Relaxed structures from a DFT study of an O vacancy near the interface of amorphous Al2O3 on SnO(001)

They can include metastable forms and reference structures, such as a clean host or a free molecule. Learned potentials proposed many of the starting structures, and made any amorphous part.

A reaction's end (Al50HO122Sn48, charge +1), relaxed in r2SCAN+rVV10:
221
Lattice="10.7281 0 0 0 10.7281 0 0 0 28.4067" pbc="T T T"
Sn 1.783 2.046 1.73
Sn 7.117 1.986 1.682
Sn 4.55 4.64 1.679
Sn 9.977 4.753 1.654
Sn 7.158 7.398 1.656
Sn 9.718 10.138 1.676
Sn 1.829 7.46 1.869
Sn 4.304 10.015 1.892
O 8.58 3.388 2.708
O 5.682 0.608 2.849
O 0.331 0.759 2.841
O 3.238 6.046 2.81
O 5.926 5.975 2.827
O 8.61 6.076 2.78
O 0.353 8.819 2.836
O 5.895 3.289 2.931
O 0.524 3.441 2.938
O 3.216 3.357 2.913
O 0.573 6.132 2.929
O 5.718 8.652 2.852
O 8.408 8.759 2.877
O 2.993 0.683 2.998
O 8.355 0.726 2.957
O 3.034 8.701 3.162
Sn 7.275 4.683 3.945
Sn 9.797 2.088 3.994
Sn 1.885 4.715 4.042
Sn 9.811 7.429 3.993
Sn 7.073 10.053 4.028
Sn 4.473 2.011 4.065
Sn 4.534 7.287 4.059
Sn 1.618 10.13 4.101
Sn 7.166 1.94 6.517
Sn 1.804 1.96 6.524
Sn 4.585 4.607 6.52
Sn 9.948 4.648 6.508
Sn 1.832 7.324 6.52
Sn 7.198 7.309 6.514
Sn 4.411 9.973 6.525
Sn 9.77 10.008 6.52
O 0.391 0.625 7.639
O 5.752 0.577 7.635
O 8.591 3.293 7.615
O 3.246 5.958 7.63
O 8.609 5.978 7.645
O 5.777 8.628 7.64
O 0.407 8.671 7.629
O 3.068 0.595 7.703
O 8.43 0.616 7.728
O 0.536 3.307 7.722
O 3.224 3.276 7.652
O 5.907 3.261 7.737
O 5.932 5.945 7.696
O 0.57 5.99 7.709
O 8.462 8.654 7.725
O 3.1 8.637 7.751
Sn 4.491 1.92 8.815
Sn 9.851 1.954 8.802
Sn 1.905 4.631 8.807
Sn 7.274 4.617 8.804
Sn 4.52 7.283 8.808
Sn 9.88 7.316 8.809
Sn 1.73 9.992 8.811
Sn 7.094 9.98 8.815
Sn 1.836 1.834 11.266
Sn 7.188 1.866 11.331
Sn 4.669 4.542 11.281
Sn 9.981 4.483 11.251
Sn 1.927 7.234 11.258
Sn 7.175 7.251 11.294
Sn 4.435 9.916 11.331
Sn 9.777 9.959 11.284
O 3.297 3.174 12.346
O 0.395 0.522 12.394
O 8.635 3.198 12.42
O 0.631 5.884 12.432
O 3.309 5.878 12.381
O 8.662 5.878 12.364
O 0.418 8.562 12.37
O 3.074 0.524 12.52
O 5.758 0.535 12.464
O 8.428 0.502 12.521
O 0.594 3.189 12.479
O 5.99 5.897 12.507
O 3.113 8.559 12.546
O 5.806 8.591 12.452
O 5.949 3.214 12.567
O 8.489 8.539 12.567
Sn 9.924 7.197 13.363
Sn 1.996 4.498 13.516
Sn 4.501 1.877 13.623
Sn 9.899 1.876 13.636
Sn 7.321 4.546 13.637
Sn 4.54 7.21 13.644
Sn 1.733 9.92 13.616
Sn 7.102 9.923 13.649
O 10.506 4.603 15.599
Al 10.419 6.573 15.894
O 1.535 6.316 16.101
Al 1.389 4.572 16.499
H 4.076 1.224 16.606
O 0.079 8.239 16.66
O 8.94 6.062 16.907
O 2.525 3.41 16.973
Al 1.932 7.815 16.96
Al 9.536 4.388 17.062
O 3.467 0.723 17.174
O 8.802 0.032 17.302
O 0.523 1.433 17.326
O 8.634 2.964 17.546
Al 3.724 9.631 17.465
Al 9.803 9.289 17.634
Al 2.125 1.918 17.709
O 5.766 3.957 17.732
Al 9.644 1.485 17.873
O 0.282 4.699 18.035
O 8.237 8.52 17.968
O 5.56 9.417 17.962
Al 7.257 10.202 18.165
Al 6.986 2.928 18.381
Al 8.313 6.823 18.366
O 4.187 6.967 18.44
O 6.639 1.21 18.696
O 1.628 7.185 18.671
O 6.681 6.578 18.851
Al 5.531 7.911 18.958
O 2.785 9.66 18.987
Al 5.805 5.035 19.091
O 10.603 9.435 19.235
Al 0.462 5.917 19.349
O 2.316 1.855 19.547
O 9.488 1.246 19.597
O 9.415 6.183 19.583
Al 3.2 6.245 19.659
O 7.137 4.033 19.823
Al 1.441 8.613 19.911
O 7.607 10.094 19.959
Al 2.892 0.24 20.149
O 1.904 5.023 20.114
O 4.558 5.223 20.369
Al 6.397 0.754 20.482
Al 9.441 10.074 20.466
O 4.519 0.56 20.726
Al 2.113 3.299 20.675
O 5.648 8.388 20.697
O 0.488 7.271 20.81
O 2.953 7.407 21.024
Al 9.955 2.017 21.06
O 1.814 9.944 21.187
O 8.88 8.455 21.317
O 6.239 2.283 21.414
Al 9.383 6.668 21.367
O 0.603 3.001 21.46
Al 7.253 3.864 21.615
Al 7.176 8.986 21.554
O 3.564 3.177 21.699
O 10.027 0.392 21.822
O 8.854 3.137 21.855
O 7.83 5.787 21.905
Al 4.425 7.92 21.918
Al 4.629 1.823 22.006
Al 1.441 6.417 22.096
O 6.837 10.669 22.115
Al 4.308 4.851 22.185
O 10.556 5.543 22.342
O 4.953 6.48 22.715
Al 2.049 9.414 22.843
O 2.608 5.271 22.874
Al 10.094 3.887 22.961
O 5.967 4.299 22.991
O 3.82 9.201 22.987
O 6.85 8.221 23.11
Al 6.691 6.33 23.157
O 1.444 7.794 23.281
Al 10.476 0.566 23.541
Al 7.352 0.594 23.636
O 4.351 1.084 23.57
O 10.536 2.293 23.884
O 1.325 10.594 23.877
O 7.247 2.259 24.124
O 8.923 10.679 24.131
O 9.071 4.37 24.354
Al 4.633 9.951 24.392
O 3.957 3.646 24.637
Al 2.623 4.805 24.619
Al 5.816 3.334 24.689
O 6.378 10.38 24.834
O 7.105 6.6 24.86
Al 6.893 8.415 24.925
Al 1.402 7.407 24.997
Al 3.695 1.808 25.122
O 1.028 4.29 25.172
O 5.097 8.377 25.268
O 2.856 6.405 25.422
Al 8.331 2.958 25.46
O 10.617 6.696 25.493
Al 0.46 2.528 25.572
O 2.062 1.823 25.729
Al 10.036 5.005 25.719
O 3.565 10.599 25.655
O 1.39 8.89 25.843
O 5.258 2.019 25.905
O 6.932 4.005 25.912
Al 9.062 10.581 25.925
Al 1.644 10.714 25.856
O 10.652 0.587 25.976
O 8.43 8.843 26.033
Al 4.278 7.186 26.322
Al 6.283 0.725 26.446
O 7.985 1.177 26.415
O 9.82 3.294 26.449
Al 7.017 5.686 26.372
Al 9.54 7.528 26.705
O 8.721 5.944 26.879
O 5.501 6.198 27.01
O 3.386 8.223 27.449
Al 3.848 9.976 27.437
Al 1.559 8.665 27.648
O 5.504 10.464 27.591
O 2.088 10.39 27.713
O 10.628 8.136 27.909

A reaction's end (Al50HO122Sn48, charge +1), relaxed in r2SCAN+rVV10:
221
Lattice="10.7281 0 0 0 10.7281 0 0 0 28.4067" pbc="T T T"
Sn 7.134 1.929 1.692
Sn 1.798 1.992 1.733
Sn 4.576 4.58 1.686
Sn 9.995 4.698 1.66
Sn 7.174 7.339 1.664
Sn 9.724 10.088 1.68
Sn 1.844 7.402 1.851
Sn 4.317 9.957 1.885
O 8.602 3.334 2.718
O 0.344 0.707 2.845
O 5.948 5.915 2.839
O 3.26 5.987 2.806
O 8.631 6.022 2.791
O 0.364 8.767 2.826
O 5.694 0.548 2.854
O 5.917 3.229 2.947
O 3.239 3.3 2.917
O 0.544 3.389 2.947
O 0.595 6.08 2.934
O 5.729 8.593 2.854
O 8.42 8.705 2.886
O 3.005 0.626 3.002
O 8.365 0.674 2.978
O 3.044 8.64 3.159
Sn 9.816 2.034 4.002
Sn 7.296 4.626 3.955
Sn 1.909 4.663 4.042
Sn 9.834 7.377 3.993
Sn 7.082 9.995 4.034
Sn 4.488 1.949 4.069
Sn 4.545 7.231 4.057
Sn 1.631 10.069 4.096
Sn 1.822 1.896 6.532
Sn 7.182 1.878 6.53
Sn 4.616 4.541 6.53
Sn 9.978 4.586 6.517
Sn 7.228 7.246 6.521
Sn 1.864 7.262 6.528
Sn 4.428 9.909 6.534
Sn 9.787 9.947 6.528
O 8.616 3.232 7.622
O 3.282 5.894 7.643
O 0.43 8.61 7.633
O 5.801 8.564 7.644
O 3.079 0.532 7.717
O 5.764 0.512 7.65
O 0.404 0.563 7.651
O 8.441 0.554 7.745
O 0.56 3.245 7.739
O 3.248 3.211 7.661
O 0.607 5.928 7.721
O 5.968 5.88 7.707
O 8.645 5.918 7.657
O 8.485 8.592 7.743
O 5.931 3.197 7.762
O 3.125 8.572 7.773
Sn 4.507 1.855 8.829
Sn 9.868 1.892 8.812
Sn 1.936 4.567 8.815
Sn 7.307 4.554 8.815
Sn 4.554 7.218 8.817
Sn 9.912 7.255 8.815
Sn 1.747 9.928 8.821
Sn 7.11 9.916 8.825
Sn 1.991 7.16 11.248
Sn 1.862 1.773 11.308
Sn 10.017 4.403 11.256
Sn 4.714 4.453 11.319
Sn 7.209 7.184 11.311
Sn 9.781 9.908 11.283
Sn 7.186 1.799 11.372
Sn 4.457 9.854 11.379
O 0.458 8.504 12.317
O 0.395 0.455 12.424
O 3.321 3.101 12.388
O 8.659 3.132 12.43
O 0.692 5.82 12.411
O 3.368 5.809 12.393
O 8.718 5.81 12.37
O 8.433 0.44 12.547
O 5.76 0.463 12.522
O 0.619 3.129 12.522
O 6.045 5.825 12.538
O 5.833 8.513 12.484
O 3.061 0.439 12.584
O 5.979 3.146 12.636
O 3.137 8.482 12.597
O 8.53 8.474 12.577
Sn 9.988 7.13 13.334
Sn 2.032 4.447 13.543
Sn 1.726 9.83 13.597
Sn 4.514 1.81 13.71
Sn 9.909 1.813 13.66
Sn 7.371 4.484 13.664
Sn 4.58 7.128 13.669
Sn 7.132 9.847 13.684
O 10.579 4.69 15.634
Al 10.525 6.606 15.881
H 0.543 8.945 15.864
O 1.628 6.391 16.227
O 10.613 8.459 16.407
Al 1.413 4.614 16.596
O 9.031 6.178 16.916
O 2.612 3.553 17.115
Al 9.551 4.464 17.07
Al 2.695 7.48 17.212
O 8.804 0.127 17.315
O 0.534 1.663 17.273
O 8.632 3.044 17.527
Al 3.771 9.799 17.502
O 5.802 4.03 17.69
Al 9.752 9.388 17.653
O 3.315 0.715 17.84
Al 2.151 2.044 17.81
Al 9.674 1.587 17.868
O 8.229 8.581 17.971
O 5.588 9.455 17.962
O 0.264 4.722 18.084
Al 7.25 10.272 18.177
Al 6.986 2.971 18.347
O 4.086 6.882 18.328
Al 8.276 6.883 18.36
O 6.656 1.265 18.69
O 1.644 7.134 18.689
O 6.608 6.634 18.772
Al 5.434 7.951 18.925
Al 5.817 5.049 19.084
O 2.993 9.345 19.08
O 10.624 9.451 19.191
Al 0.422 5.944 19.388
O 9.547 1.305 19.586
O 9.364 6.226 19.582
O 2.155 1.958 19.666
Al 3.155 6.189 19.714
Al 2.963 0.295 19.81
O 7.129 4.062 19.815
Al 1.496 8.606 19.909
O 7.622 10.156 19.963
O 1.844 5.033 20.196
O 4.561 5.261 20.354
Al 6.375 0.812 20.468
Al 9.467 10.099 20.463
O 4.51 0.617 20.636
O 5.62 8.389 20.66
Al 2.046 3.326 20.796
O 0.467 7.304 20.788
O 2.942 7.387 21.032
Al 9.948 2.054 21.08
O 1.821 10.017 21.067
O 8.865 8.495 21.303
O 6.196 2.329 21.415
Al 9.345 6.708 21.372
Al 7.152 9.028 21.526
O 0.545 3.07 21.614
Al 7.222 3.89 21.614
O 3.552 3.229 21.733
O 10 0.424 21.825
O 8.818 3.167 21.846
O 7.793 5.828 21.884
Al 4.404 7.955 21.909
Al 4.571 1.825 21.96
Al 1.412 6.457 22.093
O 6.781 10.702 22.099
Al 4.29 4.88 22.214
O 10.514 5.603 22.345
O 4.924 6.515 22.715
Al 2.03 9.51 22.735
O 2.572 5.309 22.879
O 3.795 9.251 22.945
Al 10.07 3.921 22.955
O 5.958 4.352 22.998
Al 6.663 6.36 23.146
O 6.817 8.256 23.081
O 1.427 7.875 23.23
O 4.311 1.11 23.542
Al 7.317 0.625 23.617
Al 10.435 0.588 23.552
O 1.303 10.641 23.836
O 10.422 2.308 23.931
O 7.22 2.29 24.107
O 8.878 10.685 24.117
O 9.042 4.421 24.341
Al 4.596 9.992 24.358
O 3.931 3.691 24.624
Al 2.587 4.843 24.618
Al 5.794 3.369 24.678
O 7.085 6.645 24.844
O 6.342 10.414 24.818
Al 1.376 7.469 24.943
Al 6.862 8.456 24.901
Al 3.663 1.846 25.093
O 0.994 4.315 25.157
O 5.062 8.414 25.238
Al 8.32 2.995 25.427
O 2.818 6.452 25.399
O 10.598 6.74 25.458
Al 0.419 2.559 25.576
O 3.535 10.633 25.632
O 2.027 1.856 25.705
Al 10.011 5.047 25.703
Al 1.62 0.018 25.824
O 1.357 8.933 25.817
O 5.226 2.053 25.881
O 6.915 4.038 25.896
Al 9.026 10.607 25.911
O 10.623 0.6 25.961
O 8.4 8.873 26.028
Al 4.249 7.219 26.292
Al 6.252 0.761 26.426
O 7.956 1.206 26.4
O 9.788 3.34 26.448
Al 6.998 5.722 26.351
Al 9.525 7.563 26.682
O 8.704 5.984 26.86
O 5.474 6.232 26.98
O 3.359 8.254 27.423
Al 3.822 10.008 27.404
Al 1.539 8.695 27.611
O 5.467 10.512 27.579
O 2.068 10.418 27.698
O 10.621 8.15 27.895

A reaction's end (Al50HO122Sn48, charge +1), relaxed in r2SCAN+rVV10:
221
Lattice="10.7281 0 0 0 10.7281 0 0 0 28.4067" pbc="T T T"
Sn 7.146 1.999 1.689
Sn 1.809 2.062 1.745
Sn 4.578 4.657 1.687
Sn 10.003 4.766 1.666
Sn 7.181 7.406 1.664
Sn 9.739 10.153 1.695
Sn 1.837 7.481 1.878
Sn 4.317 10.033 1.887
O 8.611 3.398 2.715
O 5.702 0.62 2.843
O 5.949 5.987 2.841
O 3.258 6.07 2.803
O 8.634 6.087 2.788
O 5.731 8.667 2.844
O 0.356 0.775 2.853
O 5.928 3.3 2.935
O 3.247 3.376 2.919
O 0.555 3.457 2.95
O 0.594 6.147 2.941
O 0.368 8.835 2.857
O 8.423 8.768 2.886
O 3.018 0.701 3.008
O 8.379 0.737 2.968
O 3.048 8.72 3.16
Sn 9.824 2.103 4.009
Sn 7.301 4.694 3.957
Sn 9.829 7.441 4.009
Sn 7.087 10.064 4.032
Sn 4.504 2.026 4.071
Sn 1.916 4.735 4.051
Sn 4.554 7.307 4.06
Sn 1.644 10.147 4.117
Sn 1.843 1.98 6.55
Sn 7.206 1.961 6.543
Sn 4.634 4.632 6.545
Sn 9.996 4.666 6.535
Sn 1.882 7.344 6.546
Sn 7.246 7.329 6.54
Sn 4.453 9.998 6.55
Sn 9.812 10.027 6.548
O 8.634 3.312 7.634
O 0.455 8.691 7.649
O 0.43 0.642 7.667
O 3.106 0.62 7.728
O 5.79 0.602 7.665
O 3.267 3.299 7.664
O 0.624 6.007 7.732
O 3.3 5.984 7.658
O 5.985 5.969 7.724
O 8.662 5.998 7.668
O 5.826 8.654 7.656
O 8.469 0.634 7.751
O 0.579 3.326 7.751
O 5.951 3.287 7.763
O 3.148 8.66 7.775
O 8.509 8.672 7.752
Sn 4.531 1.948 8.84
Sn 9.891 1.975 8.831
Sn 7.325 4.638 8.832
Sn 1.956 4.652 8.833
Sn 4.574 7.31 8.835
Sn 9.933 7.335 8.836
Sn 1.775 10.012 8.838
Sn 7.139 10.001 8.842
Sn 1.889 1.867 11.304
Sn 10.053 4.513 11.308
Sn 4.736 4.577 11.32
Sn 2.006 7.254 11.3
Sn 9.837 9.978 11.334
Sn 7.232 1.9 11.371
Sn 7.27 7.286 11.354
Sn 4.503 9.964 11.366
O 3.344 3.212 12.345
O 3.399 5.914 12.439
O 8.756 5.91 12.438
O 0.504 8.583 12.399
O 0.443 0.538 12.455
O 3.119 0.555 12.546
O 5.811 0.575 12.518
O 0.647 3.209 12.537
O 8.688 3.225 12.451
O 0.723 5.903 12.489
O 5.889 8.633 12.482
O 8.477 0.532 12.554
O 6.008 3.268 12.598
O 6.075 5.946 12.566
O 3.199 8.591 12.566
O 8.577 8.568 12.637
Sn 10.026 7.227 13.43
Sn 2.075 4.511 13.572
Sn 1.804 9.95 13.646
Sn 4.544 1.925 13.692
Sn 9.946 1.9 13.678
Sn 7.387 4.571 13.682
Sn 4.623 7.253 13.669
Sn 7.16 9.965 13.694
O 10.628 4.681 15.632
Al 10.583 6.644 15.974
O 1.705 6.313 16.227
H 3.143 8.852 16.469
Al 1.438 4.586 16.634
O 0.263 8.259 16.757
O 8.994 6.11 16.888
Al 9.552 4.415 17.014
Al 2.245 7.637 17.241
O 8.912 0.032 17.298
O 3.465 0.835 17.252
O 0.586 1.703 17.253
O 2.651 3.62 17.28
O 8.656 2.976 17.488
O 5.833 3.956 17.641
Al 9.873 9.264 17.646
Al 3.866 9.976 17.57
Al 2.253 1.994 17.698
Al 9.729 1.53 17.831
O 8.26 8.531 17.932
O 5.577 9.438 17.938
O 0.225 4.708 18.089
Al 7.329 10.208 18.13
Al 7.017 2.902 18.302
Al 8.246 6.827 18.313
O 3.911 7.117 18.271
O 6.678 1.192 18.651
O 6.548 6.581 18.681
O 1.543 7.11 18.782
Al 5.401 7.904 18.863
O 2.756 9.548 18.92
Al 5.816 4.971 19.03
O 10.595 9.409 19.278
Al 0.348 5.875 19.422
O 9.525 1.258 19.551
O 2.222 1.826 19.588
Al 3.1 6.218 19.626
O 9.305 6.204 19.59
O 7.119 4.007 19.789
O 7.599 10.083 19.936
Al 1.391 8.559 19.973
Al 2.826 0.207 20.066
O 1.822 5.015 20.197
O 4.514 5.267 20.234
Al 6.365 0.74 20.424
Al 9.409 10.042 20.472
O 4.474 0.528 20.638
O 5.583 8.352 20.609
Al 2.046 3.265 20.677
O 0.4 7.25 20.861
Al 9.931 1.996 21.04
O 2.904 7.406 20.978
O 1.799 9.917 21.162
O 8.816 8.443 21.331
O 6.188 2.26 21.362
Al 9.306 6.659 21.383
O 0.558 2.984 21.518
Al 7.106 8.965 21.508
O 3.551 3.179 21.632
Al 7.212 3.829 21.587
O 9.982 0.373 21.806
O 8.808 3.103 21.827
Al 4.575 1.785 21.94
O 7.764 5.762 21.879
Al 4.381 7.909 21.869
Al 4.255 4.83 22.127
Al 1.373 6.354 22.099
O 6.763 10.645 22.071
O 10.482 5.505 22.337
O 4.893 6.449 22.636
Al 2.012 9.383 22.825
Al 10.049 3.841 22.947
O 5.909 4.278 22.946
O 2.568 5.238 22.86
O 3.782 9.176 22.952
Al 6.617 6.295 23.119
O 6.745 8.193 23.058
O 1.421 7.756 23.266
Al 10.42 0.527 23.532
O 4.286 1.062 23.513
Al 7.297 0.562 23.594
O 10.45 2.249 23.889
O 1.272 10.557 23.851
O 7.194 2.229 24.077
O 8.861 10.632 24.096
O 9.017 4.338 24.329
Al 4.583 9.916 24.363
Al 5.761 3.297 24.649
O 3.906 3.61 24.61
Al 2.578 4.771 24.603
O 7.049 6.572 24.814
O 6.325 10.346 24.793
Al 6.835 8.384 24.885
Al 1.363 7.375 24.985
Al 3.639 1.773 25.08
O 0.976 4.254 25.138
O 5.042 8.344 25.239
Al 8.283 2.926 25.421
O 2.811 6.367 25.412
O 10.572 6.665 25.466
Al 0.404 2.495 25.558
O 3.516 10.571 25.619
O 2.007 1.789 25.699
Al 9.983 4.974 25.693
O 1.353 8.858 25.826
Al 1.595 10.679 25.835
O 10.598 0.54 25.946
O 5.207 1.979 25.858
O 6.878 3.973 25.868
Al 9.005 10.541 25.892
O 8.375 8.805 25.999
Al 6.97 5.654 26.331
Al 4.232 7.158 26.307
Al 6.234 0.694 26.408
O 7.934 1.147 26.371
O 9.766 3.266 26.428
Al 9.493 7.496 26.681
O 8.67 5.914 26.841
O 5.462 6.173 26.98
O 3.346 8.199 27.434
Al 3.804 9.953 27.415
Al 1.514 8.639 27.638
O 5.462 10.432 27.553
O 2.047 10.366 27.689
O 10.584 8.103 27.881

A reaction's end (Al50HO122Sn48, charge +1), relaxed in r2SCAN+rVV10:
221
Lattice="10.7281 0 0 0 10.7281 0 0 0 28.4067" pbc="T T T"
Sn 7.137 1.981 1.691
Sn 1.801 2.055 1.744
Sn 4.57 4.632 1.689
Sn 9.994 4.762 1.668
Sn 7.172 7.387 1.666
Sn 9.729 10.149 1.691
Sn 1.831 7.47 1.869
Sn 4.309 10.009 1.887
O 8.603 3.389 2.712
O 5.695 0.594 2.844
O 3.251 6.05 2.797
O 5.942 5.961 2.84
O 8.625 6.078 2.798
O 5.722 8.64 2.847
O 0.36 8.834 2.848
O 0.347 0.774 2.852
O 5.919 3.274 2.943
O 3.24 3.358 2.929
O 0.547 3.456 2.949
O 0.586 6.146 2.945
O 8.414 8.759 2.878
O 3.009 0.683 3.002
O 8.37 0.728 2.977
O 3.039 8.701 3.165
Sn 9.816 2.098 4.008
Sn 7.294 4.675 3.959
Sn 9.824 7.438 4.007
Sn 7.079 10.046 4.033
Sn 4.495 2.001 4.073
Sn 1.909 4.727 4.051
Sn 4.543 7.283 4.06
Sn 1.634 10.136 4.112
Sn 7.194 1.931 6.545
Sn 4.625 4.593 6.546
Sn 9.989 4.662 6.535
Sn 1.874 7.336 6.547
Sn 7.237 7.301 6.54
Sn 9.797 10.024 6.548
Sn 1.833 1.971 6.551
Sn 4.439 9.958 6.552
O 8.626 3.298 7.623
O 3.292 5.957 7.643
O 0.442 8.695 7.649
O 0.415 0.648 7.665
O 3.091 0.593 7.717
O 5.777 0.556 7.66
O 3.26 3.272 7.686
O 5.979 5.922 7.717
O 0.616 6.012 7.737
O 8.655 5.985 7.681
O 5.812 8.607 7.662
O 8.496 8.659 7.747
O 8.454 0.621 7.768
O 5.941 3.24 7.774
O 0.572 3.331 7.752
O 3.135 8.633 7.798
Sn 4.52 1.905 8.844
Sn 9.879 1.971 8.831
Sn 1.948 4.644 8.834
Sn 7.317 4.608 8.831
Sn 4.564 7.268 8.837
Sn 9.923 7.331 8.837
Sn 1.76 10.004 8.839
Sn 7.123 9.971 8.845
Sn 1.872 1.853 11.308
Sn 4.74 4.505 11.333
Sn 10.041 4.512 11.296
Sn 2.001 7.256 11.298
Sn 9.815 9.981 11.338
Sn 7.218 1.849 11.392
Sn 7.256 7.232 11.352
Sn 4.477 9.885 11.382
O 0.415 0.569 12.443
O 3.342 3.163 12.402
O 8.681 3.208 12.436
O 3.397 5.872 12.394
O 8.752 5.892 12.44
O 0.483 8.608 12.393
O 3.098 0.509 12.525
O 5.785 0.487 12.519
O 0.642 3.234 12.534
O 6.077 5.848 12.549
O 0.722 5.924 12.463
O 5.865 8.543 12.503
O 8.455 0.515 12.602
O 3.174 8.543 12.64
O 8.552 8.552 12.617
O 5.996 3.168 12.655
Sn 10.017 7.225 13.425
Sn 2.065 4.524 13.554
Sn 4.523 1.834 13.69
Sn 9.939 1.905 13.677
Sn 7.39 4.525 13.69
Sn 4.608 7.176 13.687
Sn 1.776 9.936 13.667
Sn 7.142 9.9 13.704
O 10.638 4.741 15.604
Al 10.58 6.713 15.981
O 1.732 6.399 16.241
Al 1.471 4.649 16.539
O 0.051 8.327 16.668
O 8.989 6.111 16.896
O 2.605 3.509 17.046
Al 9.584 4.441 16.999
Al 2.543 7.636 17.237
Al 3.979 9.92 17.158
O 8.828 0.064 17.308
O 0.632 1.411 17.351
O 8.712 2.987 17.494
Al 9.738 9.274 17.622
O 5.845 3.97 17.665
O 3.475 0.731 17.843
Al 2.218 2.012 17.767
Al 9.729 1.502 17.859
O 5.594 9.469 17.945
O 0.288 4.697 18.048
O 8.156 8.537 17.964
H 1.711 10.02 18.077
Al 7.283 10.251 18.157
Al 7.056 2.931 18.314
Al 8.25 6.827 18.32
O 3.987 7.11 18.349
O 6.674 1.238 18.663
O 6.567 6.568 18.725
O 1.587 7.125 18.742
O 2.302 9.572 18.713
Al 5.477 7.936 18.877
Al 5.824 4.971 19.069
O 10.469 9.412 19.262
Al 0.381 5.891 19.37
O 9.501 1.288 19.582
O 2.171 1.96 19.627
O 9.333 6.196 19.575
Al 3.111 6.237 19.683
Al 2.924 0.321 19.786
O 7.142 4.012 19.807
Al 1.25 8.586 19.936
O 7.571 10.123 19.957
O 1.817 5.04 20.209
O 4.514 5.245 20.269
Al 6.354 0.782 20.432
Al 9.361 10.081 20.489
O 4.481 0.547 20.605
O 5.584 8.372 20.621
Al 2.027 3.322 20.77
O 0.391 7.272 20.837
O 2.918 7.399 21.019
O 1.91 9.942 21.029
Al 9.93 2.014 21.075
O 8.797 8.458 21.33
O 6.159 2.289 21.381
Al 9.306 6.67 21.372
Al 7.094 8.994 21.527
O 0.53 3.034 21.578
Al 7.207 3.841 21.608
O 3.54 3.191 21.692
O 9.999 0.382 21.818
Al 4.546 1.775 21.942
O 8.796 3.114 21.852
O 7.764 5.78 21.877
Al 4.392 7.92 21.893
Al 1.383 6.403 22.09
O 6.749 10.676 22.086
Al 4.264 4.839 22.165
O 10.485 5.551 22.347
O 4.9 6.461 22.663
Al 2.042 9.452 22.727
O 2.558 5.262 22.861
O 3.799 9.205 22.947
Al 10.049 3.876 22.952
O 5.927 4.305 22.973
Al 6.627 6.31 23.131
O 6.737 8.214 23.068
O 1.423 7.826 23.228
O 4.285 1.072 23.525
Al 10.425 0.541 23.558
Al 7.291 0.588 23.607
O 1.3 10.59 23.804
O 10.424 2.269 23.905
O 7.196 2.253 24.091
O 8.852 10.643 24.092
O 9.018 4.372 24.336
Al 4.581 9.943 24.366
O 3.909 3.643 24.616
Al 2.575 4.802 24.606
Al 5.768 3.325 24.665
O 7.059 6.598 24.824
O 6.323 10.371 24.807
Al 1.361 7.426 24.943
Al 6.832 8.408 24.893
Al 3.643 1.8 25.084
O 0.977 4.278 25.139
O 5.04 8.37 25.243
Al 8.294 2.953 25.422
O 2.804 6.408 25.393
O 10.58 6.698 25.45
Al 0.406 2.524 25.554
O 3.519 10.597 25.627
O 2.006 1.812 25.692
Al 9.99 5.006 25.694
O 1.348 8.891 25.813
Al 1.607 10.702 25.816
O 10.602 0.547 25.904
O 5.208 2.007 25.866
O 6.888 3.996 25.883
Al 9.001 10.558 25.887
O 8.374 8.826 26.004
Al 6.975 5.679 26.339
Al 4.226 7.181 26.301
Al 6.235 0.72 26.418
O 7.94 1.165 26.379
O 9.773 3.292 26.433
Al 9.502 7.522 26.671
O 8.682 5.941 26.841
O 5.457 6.192 26.973
O 3.339 8.221 27.428
Al 3.801 9.976 27.416
Al 1.513 8.664 27.619
O 5.456 10.465 27.566
O 2.043 10.39 27.684
O 10.588 8.126 27.877
